Relaxed structures: P6222 NbSi2(10-10) on Fm-3m TiC(100)

3 cells of NbSi2(10-10) on 10 of TiC(100), with [0001] along [01-3]; the film is strained by +4.0% and −4.7% in the plane and +0.0% along its normal. The learned potential PET-MAD placed the film on the substrate, for up to three pairs of terminations. DFT then relaxed up to 6 Å on each side of the interface, with the rest of the substrate held and the rest of the film rigid, and the same atoms of each slab alone.

The interface (60 C, 27 Nb, 54 Si and 60 Ti atoms), relaxed in r2SCAN+rVV10:
201
Lattice="3.0589 6.1178 0 -12.2356 6.1178 0 0 0 38.4" pbc="T T F"
C -0.001 0 7.254
C -6.119 3.059 7.254
C -3.06 3.059 7.254
C -0.001 3.059 7.254
C -9.178 6.118 7.254
C -6.119 6.118 7.254
C -3.06 6.118 7.254
C -0.001 6.118 7.254
C -9.178 9.177 7.254
C -6.119 9.177 7.254
Ti -1.531 1.53 7.354
Ti -7.649 4.589 7.354
Ti -4.59 4.589 7.354
Ti -1.531 4.589 7.354
Ti 1.528 4.589 7.354
Ti -10.708 7.648 7.354
Ti -7.649 7.648 7.354
Ti -4.59 7.648 7.354
Ti -1.531 7.648 7.354
Ti -7.649 10.707 7.354
Ti -0.001 0.002 9.444
C -1.531 1.529 9.427
Ti -6.119 3.061 9.444
Ti -3.06 3.061 9.444
Ti -0.001 3.061 9.444
C -7.649 4.588 9.427
C -4.59 4.588 9.427
C -1.531 4.588 9.427
C 1.528 4.588 9.427
Ti -9.178 6.12 9.444
Ti -6.119 6.12 9.444
Ti -3.06 6.12 9.444
Ti -0.001 6.12 9.444
C -10.708 7.647 9.427
C -7.649 7.647 9.427
C -4.59 7.647 9.427
C -1.531 7.647 9.427
Ti -9.178 9.178 9.444
Ti -6.119 9.178 9.444
C -7.649 10.706 9.427
Ti -1.53 1.532 11.588
C -3.059 3.058 11.58
C 0 3.058 11.58
Ti -7.648 4.591 11.588
Ti -4.589 4.591 11.588
Ti -1.531 4.591 11.588
Ti 1.528 4.591 11.588
C -9.177 6.117 11.58
C -6.118 6.117 11.58
C -3.059 6.117 11.58
C 0 6.117 11.58
C 3.059 6.117 11.58
Ti -10.707 7.649 11.588
Ti -7.648 7.649 11.588
Ti -4.589 7.649 11.588
Ti -1.531 7.649 11.588
C -9.177 9.176 11.58
C -6.118 9.176 11.58
C -3.059 9.176 11.58
Ti -7.648 10.708 11.588
C -1.527 1.535 13.736
Ti -3.062 3.069 13.722
Ti 0.003 3.067 13.719
C -1.533 4.594 13.73
C 1.538 4.592 13.741
Ti -12.233 6.119 13.728
Ti -9.17 6.113 13.747
Ti -6.123 6.113 13.744
Ti -3.069 6.121 13.732
Ti 0 6.122 13.723
C -10.698 7.647 13.748
C -1.536 7.648 13.74
Ti -9.172 9.175 13.735
Ti -6.118 9.173 13.745
Ti -3.071 9.178 13.736
C -7.652 4.585 13.765
C -4.596 4.59 13.759
C -7.649 7.642 13.777
C -4.6 7.649 13.762
C -7.645 10.705 13.772
Ti -1.532 1.551 15.836
C 0.004 3.079 15.848
Ti -1.54 4.612 15.849
Ti -1.537 7.648 15.84
C 0 0.003 15.916
C -3.064 3.073 15.899
Ti -7.64 4.567 15.913
Ti -4.585 4.586 15.875
Ti 1.542 4.608 15.856
C -3.078 6.12 15.918
C 0.009 6.136 15.883
Ti -10.703 7.646 15.866
Ti -7.643 7.623 15.905
Ti -4.608 7.637 15.887
C -9.166 9.181 15.948
C -3.065 9.161 15.915
Ti -7.653 10.71 15.882
C -9.177 6.11 15.961
C -6.118 6.105 15.956
C -6.134 9.17 15.962
Ti 0.02 3.131 17.851
Ti -0.002 6.171 17.932
Ti -0.044 0.029 17.974
C -1.535 1.578 18.03
Ti -3.064 3.055 17.952
C -1.537 4.637 18.021
Ti -6.105 6.047 18.021
Ti -9.192 6.112 18.035
Ti -3.061 6.144 17.997
C -10.714 7.634 18.018
C -1.52 7.629 18.033
Ti -3.014 9.097 17.967
Ti -9.191 9.181 17.989
Ti -6.156 9.188 18.007
C -7.638 4.572 18.125
C 1.539 4.599 18.123
C -4.58 4.54 18.168
C -7.685 7.614 18.226
C -4.619 7.638 18.213
C -7.669 10.728 18.238
Si -1.158 2.041 19.798
Si -11.046 7.815 19.828
Si -7.193 4.177 19.945
Si -4.312 4.183 20.066
Nb -1.369 4.918 20.112
Si -7.529 7.011 20.103
Si -8.056 10.98 20.105
Nb 1.358 4.36 20.282
Nb -4.953 7.912 20.303
Si 0.177 6.778 20.898
Si -3.418 6.189 21.082
Si -7.716 8.969 21.327
Nb -0.487 0.336 21.737
Nb -5.841 5.425 21.823
Nb -1.825 8.295 21.79
Nb -1.938 3.065 21.92
Nb -8.85 4.49 21.891
Nb -9.774 7.318 21.891
Si -1.74 5.695 22.696
Si -9.869 9.938 22.663
Si -5.847 7.955 22.783
Si 0.349 2.252 23.23
Si -3.78 9.464 23.212
Si -3.862 4.205 23.255
Si -7.792 6.334 23.345
Si -7.858 11.524 23.323
Si 0.214 7.324 23.363
Nb 0.29 4.766 23.9
Nb -3.783 6.84 23.863
Nb -7.861 8.934 23.975
Si 2.38 6.347 24.534
Si -1.787 3.287 24.591
Si -5.848 5.338 24.576
Si -9.928 7.401 24.594
Si -1.756 8.363 24.554
Si -5.763 10.422 24.573
Si -1.757 5.807 25.292
Si -5.808 7.871 25.304
Si -9.916 9.939 25.293
Nb 0.287 2.252 26.009
Nb -3.792 4.291 26.009
Nb -7.871 6.33 26.009
Nb 0.298 7.374 26.009
Nb -3.78 9.413 26.009
Nb -7.859 11.453 26.009
Si 0.292 4.811 26.758
Si -3.787 6.851 26.758
Si -7.866 8.89 26.758
Si -1.705 3.284 27.411
Si -5.784 5.324 27.411
Si 2.287 6.341 27.414
Si -9.862 7.363 27.411
Si -1.792 8.38 27.414
Si -5.871 10.419 27.414
Nb -1.747 5.832 28.047
Nb -5.825 7.871 28.047
Nb -9.904 9.91 28.047
Si 0.223 2.267 28.677
Si -3.856 4.306 28.677
Si -7.934 6.346 28.677
Si 0.358 7.361 28.679
Si -3.721 9.401 28.679
Si -7.799 11.44 28.679
Si 0.291 4.812 29.459
Si -3.787 6.851 29.459
Si -7.866 8.89 29.459
Nb -1.792 3.291 30.113
Nb -5.87 5.33 30.113
Nb 2.371 6.341 30.112
Nb -9.949 7.369 30.113
Nb -1.708 8.38 30.112
Nb -5.786 10.419 30.112
Si -1.749 5.833 30.766
Si -5.828 7.872 30.766
Si -9.906 9.912 30.766
Si 0.291 7.104 31.248
Si -3.787 9.144 31.248
Si -7.866 11.183 31.248
Si 0.292 2.529 31.25
Si -3.787 4.568 31.25
Si -7.866 6.607 31.25

The strained slab of P6222 NbSi2(10-10) alone (27 Nb and 54 Si atoms), relaxed in r2SCAN+rVV10:
81
Lattice="3.0589 6.1178 0 -12.2356 6.1178 0 0 0 25.6" pbc="T T F"
Nb -1.755 5.836 7.187
Nb -5.833 7.876 7.187
Nb -9.912 9.914 7.187
Si 0.374 2.322 7.675
Si -3.705 4.362 7.676
Si -7.782 6.401 7.676
Si 0.195 7.31 7.676
Si -3.884 9.35 7.675
Si -7.962 11.389 7.676
Si 0.285 4.816 8.314
Si -3.795 6.855 8.314
Si -7.873 8.895 8.314
Nb -1.742 3.263 9.012
Nb -5.82 5.302 9.013
Nb 2.311 6.369 9.013
Nb -9.899 7.341 9.012
Nb -1.768 8.409 9.012
Nb -5.846 10.448 9.013
Si -1.755 5.836 9.804
Si -5.834 7.875 9.803
Si -9.912 9.914 9.803
Si 0.333 2.253 10.432
Si -3.746 4.292 10.432
Si -7.824 6.332 10.432
Si 0.236 7.379 10.432
Si -3.843 9.418 10.432
Si -7.921 11.457 10.432
Nb 0.284 4.816 11.124
Nb -3.795 6.855 11.124
Nb -7.873 8.895 11.124
Si -1.787 3.279 11.731
Si -5.865 5.318 11.731
Si 2.355 6.354 11.731
Si -9.944 7.357 11.731
Si -1.724 8.393 11.731
Si -5.803 10.432 11.731
Si -1.755 5.836 12.464
Si -5.834 7.875 12.464
Si -9.912 9.914 12.464
Nb 0.278 2.255 13.178
Nb -3.801 4.294 13.178
Nb -7.879 6.334 13.178
Nb 0.29 7.377 13.178
Nb -3.789 9.417 13.178
Nb -7.867 11.456 13.178
Si 0.283 4.815 13.927
Si -3.796 6.854 13.927
Si -7.874 8.893 13.927
Si -1.714 3.288 14.58
Si -5.793 5.327 14.58
Si 2.278 6.344 14.584
Si -9.871 7.366 14.58
Si -1.801 8.384 14.584
Si -5.879 10.423 14.584
Nb -1.755 5.835 15.216
Nb -5.834 7.874 15.216
Nb -9.913 9.914 15.216
Si 0.214 2.271 15.846
Si -3.864 4.31 15.846
Si -7.943 6.349 15.846
Si 0.349 7.365 15.848
Si -3.73 9.404 15.848
Si -7.808 11.443 15.848
Si 0.283 4.815 16.628
Si -3.796 6.854 16.628
Si -7.875 8.893 16.628
Nb -1.8 3.294 17.282
Nb -5.879 5.333 17.282
Nb 2.362 6.344 17.281
Nb -9.957 7.372 17.282
Nb -1.716 8.383 17.281
Nb -5.795 10.423 17.281
Si -1.758 5.837 17.935
Si -5.836 7.876 17.935
Si -9.915 9.915 17.935
Si 0.283 2.532 18.42
Si -3.796 4.572 18.42
Si -7.874 6.611 18.42
Si 0.282 7.108 18.417
Si -3.796 9.147 18.417
Si -7.875 11.186 18.417

The interface (60 C, 27 Nb, 54 Si and 60 Ti atoms), relaxed in r2SCAN+rVV10:
201
Lattice="3.0589 6.1178 0 -12.2356 6.1178 0 0 0 38.4" pbc="T T F"
C -0.001 0 7.197
C -6.119 3.059 7.197
C -3.06 3.059 7.197
C -0.001 3.059 7.197
C -9.178 6.118 7.197
C -6.119 6.118 7.197
C -3.06 6.118 7.197
C -0.001 6.118 7.197
C -9.178 9.177 7.197
C -6.119 9.177 7.197
Ti -1.531 1.53 7.298
Ti -7.649 4.589 7.298
Ti -4.59 4.589 7.298
Ti -1.531 4.589 7.298
Ti 1.528 4.589 7.298
Ti -10.708 7.648 7.298
Ti -7.649 7.648 7.298
Ti -4.59 7.648 7.298
Ti -1.531 7.648 7.298
Ti -7.649 10.707 7.298
Ti -0.001 0.002 9.387
C -1.531 1.529 9.37
Ti -6.119 3.061 9.387
Ti -3.06 3.061 9.387
Ti -0.001 3.061 9.387
C -7.649 4.588 9.37
C -4.59 4.588 9.37
C -1.531 4.588 9.37
C 1.528 4.588 9.37
Ti -9.178 6.12 9.387
Ti -6.119 6.12 9.387
Ti -3.06 6.12 9.387
Ti -0.001 6.12 9.387
C -10.708 7.647 9.37
C -7.649 7.647 9.37
C -4.59 7.647 9.37
C -1.531 7.647 9.37
Ti -9.178 9.178 9.387
Ti -6.119 9.178 9.387
C -7.649 10.706 9.37
Ti -1.53 1.532 11.531
C -3.059 3.058 11.524
C 0 3.058 11.524
Ti -7.648 4.591 11.531
Ti -4.589 4.591 11.531
Ti -1.531 4.591 11.531
Ti 1.528 4.591 11.531
C -9.177 6.117 11.524
C -6.118 6.117 11.524
C -3.059 6.117 11.524
C 0 6.117 11.524
C 3.059 6.117 11.524
Ti -10.707 7.649 11.531
Ti -7.648 7.649 11.531
Ti -4.589 7.649 11.531
Ti -1.531 7.649 11.531
C -9.177 9.176 11.524
C -6.118 9.176 11.524
C -3.059 9.176 11.524
Ti -7.648 10.708 11.531
C -1.53 1.538 13.706
Ti -6.116 3.062 13.678
Ti -3.056 3.072 13.684
Ti -0.002 3.063 13.671
C -7.651 4.581 13.694
C -4.584 4.596 13.71
C -1.524 4.599 13.698
C 1.524 4.59 13.702
Ti -9.186 6.104 13.672
Ti -6.116 6.112 13.681
Ti -3.052 6.128 13.682
Ti -0.003 6.126 13.675
Ti 3.059 6.117 13.674
C -10.717 7.641 13.681
C -7.653 7.633 13.695
C -4.584 7.645 13.698
C -1.527 7.659 13.701
Ti -9.185 9.168 13.669
Ti -6.12 9.168 13.672
C -7.655 10.697 13.686
Ti -1.516 1.543 15.806
Ti -7.666 4.571 15.814
Ti -4.566 4.608 15.835
Ti -1.506 4.615 15.828
Ti 1.525 4.597 15.805
C -9.202 6.088 15.845
Ti -10.73 7.632 15.805
Ti -7.673 7.609 15.802
Ti -4.581 7.644 15.822
Ti -1.513 7.685 15.832
C -9.206 9.158 15.816
Ti -7.679 10.674 15.81
C -6.114 3.074 15.874
C -3.038 3.083 15.875
C -0.003 3.069 15.876
C -6.122 6.107 15.883
C -3.037 6.135 15.884
C 0.023 6.136 15.868
C 3.042 6.107 15.885
C -6.135 9.147 15.854
Ti -9.246 9.138 17.849
Ti -6.13 3.101 17.921
Ti -2.995 3.083 17.94
Ti -9.231 6.056 17.892
Ti -6.129 6.107 17.925
Ti 0.084 6.179 17.915
C -10.752 7.626 17.95
Ti -6.165 9.111 17.89
Ti 0.002 3.078 17.951
C -7.711 4.56 18.029
Ti 3.038 6.095 17.983
Ti -3.008 6.154 17.955
C -7.702 7.559 18.038
C -4.572 7.647 18.02
C -1.509 7.729 18.027
C -7.692 10.618 17.99
C -1.532 1.534 18.138
C -1.468 4.631 18.064
C -4.559 4.651 18.099
C 1.549 4.59 18.17
Si -10.597 7.791 19.77
Si -7.986 10.092 19.8
Si -8.035 4.537 19.891
Si -1.052 4.904 19.878
Si -8.033 7.409 19.945
Si -4.424 7.627 19.888
Si -1.398 8.229 19.865
Si -4.388 4.766 20.029
Si -0.333 2.796 20.695
Nb 1.708 4.42 20.703
Nb -2.284 1.202 20.995
Nb -10.171 5.757 21.243
Nb -6.29 8.707 21.246
Nb -6.264 3.423 21.271
Nb -2.438 6.415 21.292
Si -2.279 3.84 21.913
Si -6.314 6.058 21.865
Si -10.316 8.22 22.126
Si -0.176 0.324 22.487
Si -8.366 9.717 22.52
Si -4.237 2.342 22.559
Si -8.246 4.557 22.607
Si -0.272 5.501 22.572
Si -4.359 7.565 22.628
Nb -4.261 4.954 23.209
Nb -0.198 2.949 23.264
Nb -8.333 7.113 23.273
Si -2.271 1.394 23.828
Si -6.333 3.476 23.911
Si 1.882 4.488 23.886
Si -10.408 5.567 23.907
Si -2.222 6.49 23.927
Si -6.27 8.608 23.897
Si -6.298 6.024 24.542
Si -2.235 3.967 24.594
Si -10.39 8.068 24.642
Nb -0.197 0.405 25.306
Nb -4.276 2.444 25.306
Nb -8.354 4.483 25.306
Nb -0.185 5.527 25.307
Nb -4.264 7.566 25.307
Nb -8.343 9.605 25.307
Si -0.192 2.965 26.052
Si -4.27 5.004 26.052
Si -8.349 7.044 26.052
Si -2.189 1.419 26.73
Si -6.268 3.458 26.73
Si 1.802 4.511 26.735
Si -10.346 5.497 26.73
Si -2.276 6.551 26.735
Si -6.355 8.59 26.735
Nb -2.23 3.984 27.346
Nb -6.309 6.024 27.346
Nb -10.387 8.063 27.346
Si -0.225 0.438 28.027
Si -4.304 2.478 28.027
Si -8.382 4.517 28.027
Si -0.164 5.494 28.034
Si -4.243 7.534 28.034
Si -8.321 9.573 28.034
Si -0.191 2.965 28.66
Si -4.27 5.004 28.66
Si -8.348 7.044 28.66
Nb -2.238 1.416 29.422
Nb -6.317 3.455 29.422
Nb 1.853 4.521 29.426
Nb -10.395 5.495 29.422
Nb -2.226 6.56 29.426
Nb -6.304 8.599 29.426
Si -2.234 3.985 30.163
Si -6.313 6.024 30.163
Si -10.391 8.063 30.163
Si -0.205 0.494 30.837
Si -4.284 2.534 30.837
Si -8.362 4.573 30.837
Si -0.18 5.448 30.841
Si -4.258 7.487 30.841
Si -8.337 9.526 30.841
Nb -0.191 2.969 31.303
Nb -4.269 5.009 31.303
Nb -8.348 7.048 31.303

The strained slab of P6222 NbSi2(10-10) alone (27 Nb and 54 Si atoms), relaxed in r2SCAN+rVV10:
81
Lattice="3.0589 6.1178 0 -12.2356 6.1178 0 0 0 25.6" pbc="T T F"
Si -0.019 0.57 7.124
Si -4.098 2.608 7.123
Si -8.176 4.648 7.124
Si -0.409 5.311 7.125
Si -4.488 7.349 7.125
Si -8.566 9.389 7.125
Si -0.215 2.94 7.689
Si -4.293 4.979 7.689
Si -8.372 7.019 7.689
Nb -2.233 1.377 8.275
Nb -6.311 3.416 8.275
Nb 1.804 4.503 8.276
Nb -10.39 5.455 8.275
Nb -2.274 6.542 8.276
Nb -6.353 8.581 8.276
Si -2.254 3.959 9.01
Si -6.333 5.999 9.01
Si -10.411 8.038 9.01
Si -0.166 0.372 9.695
Si -4.245 2.412 9.695
Si -8.323 4.451 9.695
Si -0.263 5.508 9.696
Si -4.341 7.547 9.696
Si -8.42 9.586 9.696
Nb -0.215 2.94 10.395
Nb -4.293 4.979 10.395
Nb -8.372 7.018 10.395
Si -2.283 1.419 10.982
Si -6.361 3.458 10.982
Si 1.852 4.461 10.983
Si -10.44 5.498 10.982
Si -2.226 6.5 10.983
Si -6.305 8.539 10.983
Si -2.254 3.96 11.701
Si -6.333 5.999 11.701
Si -10.411 8.038 11.701
Nb -0.221 0.379 12.422
Nb -4.3 2.419 12.422
Nb -8.379 4.458 12.422
Nb -0.209 5.502 12.422
Nb -4.288 7.541 12.422
Nb -8.367 9.58 12.422
Si -0.216 2.94 13.167
Si -4.294 4.979 13.167
Si -8.373 7.018 13.167
Si -2.213 1.394 13.846
Si -6.292 3.433 13.846
Si -10.37 5.472 13.846
Si 1.778 4.486 13.851
Si -2.3 6.526 13.851
Si -6.379 8.565 13.851
Nb -2.254 3.959 14.461
Nb -6.333 5.998 14.461
Nb -10.412 8.038 14.461
Si -0.249 0.413 15.142
Si -4.327 2.453 15.142
Si -8.406 4.492 15.142
Si -0.188 5.469 15.15
Si -4.267 7.508 15.15
Si -8.345 9.548 15.15
Si -0.215 2.94 15.776
Si -4.294 4.979 15.776
Si -8.372 7.019 15.776
Nb -2.262 1.391 16.538
Nb -6.341 3.43 16.538
Nb 1.829 4.496 16.541
Nb -10.419 5.469 16.538
Nb -2.249 6.535 16.541
Nb -6.328 8.574 16.541
Si -2.258 3.959 17.278
Si -6.337 5.999 17.278
Si -10.415 8.038 17.278
Si -0.229 0.469 17.952
Si -4.308 2.509 17.952
Si -8.386 4.548 17.952
Si -0.204 5.423 17.957
Si -4.282 7.462 17.957
Si -8.361 9.501 17.957
Nb -0.215 2.944 18.418
Nb -4.293 4.984 18.418
Nb -8.372 7.023 18.418

The interface (60 C, 27 Nb, 54 Si and 60 Ti atoms), relaxed in r2SCAN+rVV10:
201
Lattice="3.0589 6.1178 0 -12.2356 6.1178 0 0 0 38.4" pbc="T T F"
C -0.001 0 7.157
C -6.119 3.059 7.157
C -3.06 3.059 7.157
C -0.001 3.059 7.157
C -9.178 6.118 7.157
C -6.119 6.118 7.157
C -3.06 6.118 7.157
C -0.001 6.118 7.157
C -9.178 9.177 7.157
C -6.119 9.177 7.157
Ti -1.531 1.53 7.258
Ti -7.649 4.589 7.258
Ti -4.59 4.589 7.258
Ti -1.531 4.589 7.258
Ti 1.528 4.589 7.258
Ti -10.708 7.648 7.258
Ti -7.649 7.648 7.258
Ti -4.59 7.648 7.258
Ti -1.531 7.648 7.258
Ti -7.649 10.707 7.258
Ti -0.001 0.002 9.347
C -1.531 1.529 9.331
Ti -6.119 3.061 9.347
Ti -3.06 3.061 9.347
Ti -0.001 3.061 9.347
C -7.649 4.588 9.331
C -4.59 4.588 9.331
C -1.531 4.588 9.331
C 1.528 4.588 9.331
Ti -9.178 6.12 9.347
Ti -6.119 6.12 9.347
Ti -3.06 6.12 9.347
Ti -0.001 6.12 9.347
C -10.708 7.647 9.331
C -7.649 7.647 9.331
C -4.59 7.647 9.331
C -1.531 7.647 9.331
Ti -9.178 9.178 9.347
Ti -6.119 9.178 9.347
C -7.649 10.706 9.331
Ti -1.53 1.532 11.492
C -3.059 3.058 11.484
C 0 3.058 11.484
Ti -7.648 4.591 11.492
Ti -4.589 4.591 11.492
Ti -1.531 4.591 11.492
Ti 1.528 4.591 11.492
C -9.177 6.117 11.484
C -6.118 6.117 11.484
C -3.059 6.117 11.484
C 0 6.117 11.484
C 3.059 6.117 11.484
Ti -10.707 7.649 11.492
Ti -7.648 7.649 11.492
Ti -4.589 7.649 11.492
Ti -1.531 7.649 11.492
C -9.177 9.176 11.484
C -6.118 9.176 11.484
C -3.059 9.176 11.484
Ti -7.648 10.708 11.492
C -1.53 1.53 13.646
Ti -6.121 3.071 13.645
Ti -3.064 3.076 13.625
Ti 0.002 3.059 13.618
C -1.529 4.604 13.65
C 1.528 4.575 13.649
Ti -9.174 6.107 13.644
Ti -3.059 6.136 13.638
Ti -0.004 6.12 13.618
Ti -9.178 9.16 13.636
Ti -9.173 12.22 13.624
C -7.648 4.589 13.67
C -4.587 4.603 13.663
Ti -6.122 6.121 13.654
C -10.707 7.633 13.654
C -7.648 7.638 13.669
C -4.588 7.659 13.67
C -1.53 7.664 13.655
Ti -6.114 9.175 13.653
C -7.65 10.693 13.662
Ti -1.53 1.53 15.705
Ti 1.514 4.552 15.749
C -0.013 3.049 15.789
C -6.104 3.083 15.849
C -3.039 3.083 15.8
Ti -7.647 4.589 15.83
Ti -4.579 4.621 15.783
Ti -1.514 4.626 15.751
C -9.191 6.096 15.846
C 0.013 6.13 15.79
C 3.039 6.094 15.798
C -3.039 6.152 15.834
Ti -10.735 7.614 15.768
Ti -7.65 7.626 15.806
Ti -4.586 7.67 15.807
Ti -1.501 7.682 15.77
C -9.197 9.144 15.833
Ti -7.657 10.675 15.78
C -6.116 6.126 15.857
C -6.121 9.17 15.856
Ti -0.067 3.003 17.825
Ti -3.011 3.118 17.834
Ti 3.013 6.059 17.831
Ti 0.069 6.174 17.828
Ti -6.064 3.086 17.91
Ti -9.232 6.093 17.907
Ti -3.004 6.204 17.885
Ti -9.232 9.093 17.883
C 1.504 4.5 18.043
C -4.52 4.661 17.997
C -1.502 4.677 18.043
Ti -6.088 6.11 17.956
C -10.802 7.563 18.031
C -7.678 7.635 18.008
C -4.559 7.662 18.009
C -1.435 7.734 18.033
Ti -6.15 9.186 17.952
C -7.716 10.636 17.994
C -7.648 4.589 18.057
C -1.527 1.529 18.153
Si 1.259 3.743 19.788
Si -4.502 4.387 19.841
Si -1.262 5.434 19.787
Si -7.695 7.267 19.83
Si -4.555 8.03 19.831
Si -7.724 10.915 19.838
Nb -3.658 1.996 20.308
Nb -7.66 4.59 20.285
Nb -11.662 7.182 20.308
Si -5.666 6.08 21.076
Si -2.687 6.982 21.113
Si -9.57 8.307 21.114
Si -6.591 9.211 21.078
Si -1.822 3.783 21.267
Si 1.797 5.395 21.271
Si -5.664 3.361 21.743
Si -9.654 5.818 21.752
Si -1.543 1.53 21.851
Nb 0.502 3.16 22.506
Nb -3.681 5.026 22.514
Nb -0.525 6.013 22.506
Nb -7.614 7.21 22.479
Nb -4.643 8.083 22.478
Nb -8.578 10.268 22.512
Si -7.658 4.588 23.231
Si -3.625 2.448 23.266
Si -11.693 6.727 23.266
Si -1.607 4.082 23.942
Si 1.583 5.092 23.942
Si -2.558 7.055 23.917
Si -9.7 8.239 23.917
Si -5.659 6.118 23.952
Si -6.601 9.176 23.951
Nb -1.54 1.529 24.562
Nb -5.627 3.537 24.555
Nb -9.688 5.639 24.556
Si 0.536 3.036 25.24
Si -3.542 5.075 25.24
Si -0.56 6.141 25.236
Si -7.621 7.114 25.24
Si -4.638 8.18 25.236
Si -8.717 10.219 25.236
Si -3.578 2.547 25.915
Si -7.656 4.586 25.915
Si -11.735 6.625 25.915
Nb -1.529 4.094 26.646
Nb 1.509 5.083 26.645
Nb -5.608 6.133 26.646
Nb -2.57 7.122 26.645
Nb -9.686 8.172 26.646
Nb -6.648 9.161 26.645
Si -1.543 1.527 27.403
Si -5.622 3.567 27.403
Si -9.701 5.606 27.403
Si 0.467 3.086 28.096
Si -3.611 5.125 28.096
Si -0.493 6.092 28.092
Si -7.69 7.165 28.096
Si -4.572 8.132 28.092
Si -8.65 10.171 28.092
Nb -3.581 2.551 28.662
Nb -7.659 4.59 28.662
Nb -11.738 6.63 28.662
Si -1.501 4.028 29.429
Si 1.468 5.151 29.423
Si -5.58 6.067 29.429
Si -2.611 7.19 29.423
Si -9.658 8.106 29.429
Si -6.689 9.229 29.423
Si -1.543 1.532 30.025
Si -5.622 3.572 30.025
Si -9.7 5.611 30.025
Nb 0.559 3.045 30.737
Nb -3.52 5.084 30.737
Nb -0.591 6.139 30.736
Nb -7.598 7.123 30.737
Nb -4.67 8.178 30.736
Nb -8.748 10.218 30.736
Si -3.599 2.551 31.389
Si -7.677 4.59 31.389
Si -11.756 6.63 31.389

The strained slab of P6222 NbSi2(10-10) alone (27 Nb and 54 Si atoms), relaxed in r2SCAN+rVV10:
81
Lattice="3.0589 6.1178 0 -12.2356 6.1178 0 0 0 25.6" pbc="T T F"
Si -7.881 7.153 6.97
Si -4.366 8.143 6.97
Si 0.294 3.087 7.082
Si -5.037 4.413 7.067
Si -0.305 6.094 7.08
Si -7.211 10.882 7.07
Nb -3.494 2.475 7.706
Nb -7.652 4.59 7.716
Nb -11.81 6.706 7.705
Si -5.63 6.407 8.089
Si -6.616 8.889 8.088
Si -1.523 4.149 8.233
Si 1.513 5.036 8.235
Si -2.545 7.151 8.237
Si -9.701 8.146 8.238
Si -1.535 1.53 9.057
Si -5.622 3.367 9.084
Si -9.683 5.813 9.084
Nb -3.579 5.111 9.636
Nb -8.668 10.186 9.636
Nb 0.516 3.12 9.729
Nb -0.525 6.061 9.729
Nb -7.596 7.161 9.746
Nb -4.65 8.136 9.746
Si -3.551 2.536 10.425
Si -7.652 4.59 10.427
Si -11.752 6.646 10.426
Si -1.587 4.096 11.133
Si 1.577 5.085 11.133
Si -2.559 7.076 11.147
Si -9.688 8.222 11.148
Si -5.632 6.123 11.153
Si -6.615 9.175 11.152
Nb -1.534 1.531 11.793
Nb -5.611 3.557 11.761
Nb -9.693 5.623 11.761
Si 0.542 3.038 12.448
Si -3.536 5.077 12.448
Si -0.554 6.143 12.444
Si -7.615 7.117 12.448
Si -4.633 8.183 12.444
Si -8.711 10.222 12.444
Si -3.572 2.55 13.123
Si -7.651 4.589 13.123
Si -11.729 6.628 13.123
Nb -1.523 4.096 13.855
Nb 1.515 5.085 13.854
Nb -5.602 6.136 13.855
Nb -2.564 7.124 13.854
Nb -9.681 8.175 13.855
Nb -6.642 9.164 13.854
Si -1.538 1.53 14.612
Si -5.616 3.569 14.612
Si -9.695 5.608 14.612
Si 0.473 3.088 15.304
Si -3.606 5.128 15.304
Si -0.487 6.095 15.3
Si -7.684 7.167 15.304
Si -4.566 8.134 15.3
Si -8.644 10.173 15.3
Nb -3.575 2.554 15.87
Nb -7.653 4.593 15.87
Nb -11.732 6.632 15.87
Si -1.495 4.03 16.637
Si 1.474 5.153 16.631
Si -5.574 6.07 16.637
Si -2.605 7.193 16.631
Si -9.652 8.109 16.637
Si -6.684 9.232 16.631
Si -1.538 1.535 17.234
Si -5.616 3.574 17.234
Si -9.694 5.614 17.234
Nb 0.565 3.047 17.945
Nb -3.514 5.087 17.945
Nb -0.585 6.142 17.944
Nb -7.592 7.126 17.945
Nb -4.664 8.181 17.944
Nb -8.742 10.22 17.944
Si -3.593 2.554 18.598
Si -7.672 4.593 18.598
Si -11.75 6.632 18.598
